Relaxed point defects in RhNiCo2Mn2Sn2 (P-4m2)

Each is one defect in a periodic cell, named by the atoms that it adds and removes. Nearby atoms may have rearranged, and its site needn't be the most stable one. Unless it was free, the lattice is the bulk crystal's, which may come from another functional.

One Co vacancy (Co15Mn16Ni8Rh8Sn16, net moment 85.5 μB), relaxed in r2SCAN:
63
Lattice="0 8.5439 -6.1468 8.5439 0 -6.1468 0 -8.5439 -6.1468" pbc="T T T"
Sn 6.404 0.007 -16.858
Co 8.519 -0.025 -15.367
Co 6.429 2.136 -15.352
Mn 6.404 0.003 -13.913
Ni 2.136 -2.097 -12.259
Ni 6.408 -2.136 -12.294
Rh 0.014 0.001 -12.281
Rh 4.258 0.001 -12.281
Ni 6.447 2.136 -12.328
Rh 4.258 4.271 -12.281
Mn 4.276 -6.408 -10.663
Sn 2.136 -4.267 -10.705
Sn 6.404 -4.279 -10.711
Mn 0.003 -2.139 -10.674
Mn 4.269 -2.139 -10.674
Sn 6.411 0.007 -10.711
Mn 0.013 2.136 -10.655
Mn 4.259 2.136 -10.655
Mn 8.54 2.136 -10.663
Sn 6.411 4.265 -10.711
Mn 4.269 6.411 -10.674
Sn 2.136 0.12 -10.635
Sn 2.136 4.152 -10.635
Co 4.273 -4.27 -9.22
Co 8.519 -4.247 -9.22
Co 2.136 -2.115 -9.235
Co 6.408 -2.136 -9.22
Co 4.297 -0.025 -9.22
Co 8.542 -0.002 -9.22
Co 6.387 2.136 -9.205
Co 4.297 4.297 -9.22
Co 8.542 4.273 -9.22
Co 6.408 6.408 -9.22
Co 4.273 8.542 -9.22
Mn 2.136 -4.268 -7.777
Mn 6.404 -4.275 -7.766
Mn 2.136 0.013 -7.785
Mn 6.411 0.003 -7.766
Sn 0.12 2.136 -7.806
Sn 4.152 2.136 -7.806
Mn 2.136 4.259 -7.785
Mn 6.411 4.269 -7.766
Sn 4.276 -6.408 -7.735
Sn 0.007 -2.139 -7.729
Sn 4.265 -2.139 -7.729
Sn 8.539 2.136 -7.735
Sn 4.265 6.411 -7.729
Ni 2.136 -6.408 -6.206
Rh 0.001 0.014 -6.159
Rh 4.271 0.014 -6.159
Ni 6.369 2.136 -6.181
Rh 0.001 4.258 -6.159
Rh 4.271 4.258 -6.159
Rh 0.014 -4.273 -6.134
Ni 2.136 -2.175 -6.112
Ni 6.408 -2.136 -6.147
Ni 2.136 2.136 -6.088
Sn 2.136 -0.005 -4.558
Mn 0.003 -2.132 -4.527
Co 2.136 -2.157 -3.089
Co 2.136 2.136 -3.073
Sn 0.007 -2.133 -1.582
Mn 2.136 -0.004 -1.63
